Relaxed structures: P4/mmm TiAlN2(001) [rock salt (100)] on Cmcm VB(010)

1 cell of TiAlN2(001) on 1 of VB(010), with [010] along [001]; the film is strained by +3.7% and +1.1% in the plane and −1.3% along its normal. The learned potential PET-MAD placed the film on the substrate, for up to three pairs of terminations. DFT then relaxed up to 6 Å on each side of the interface, with the rest of the substrate held and the rest of the film rigid, and the same atoms of each slab alone.

The interface (3 Al, 6 B, 6 N, 3 Ti and 6 V atoms), relaxed in r2SCAN+rVV10:
24
Lattice="2.9552 0 0 0 3.0308 0 0 0 35.84" pbc="T T F"
V 2.216 0 6.716
B 0.739 1.512 7.284
B 2.216 1.516 8.289
V 0.739 0 8.971
V 2.216 1.516 10.609
B 0.739 0 11.276
B 2.216 0 12.282
V 0.739 1.516 12.958
V 2.217 0 14.593
B 0.739 1.515 15.27
B 2.217 1.515 16.3
V 0.739 0 16.93
Ti 2.217 1.515 18.729
N 0.74 0 18.967
Al 0.74 0 20.887
N 2.217 1.515 20.948
N 0.74 0 23.004
Ti 2.217 1.515 22.975
Al 0.74 0 25.043
N 2.218 1.516 25.043
N 0.739 0 27.085
Ti 2.217 1.516 27.099
Al 0.74 0.003 29.129
N 2.212 1.516 29.215

The strained slab of P4/mmm TiAlN2(001) [rock salt (100)] alone (3 Al, 6 N and 3 Ti atoms), relaxed in r2SCAN+rVV10:
12
Lattice="2.9552 0 0 0 3.0308 0 0 0 24" pbc="T T F"
Ti 2.22 1.515 6.85
N 0.743 3.03 6.826
N 2.22 1.515 8.854
Al 0.743 3.03 8.868
Ti 2.22 1.515 10.919
N 0.743 3.03 10.915
N 2.221 1.514 12.973
Al 0.743 3.03 12.973
Ti 2.22 1.515 15.029
N 0.742 3.03 15.015
Al 0.744 0.002 17.058
N 2.216 1.514 17.144
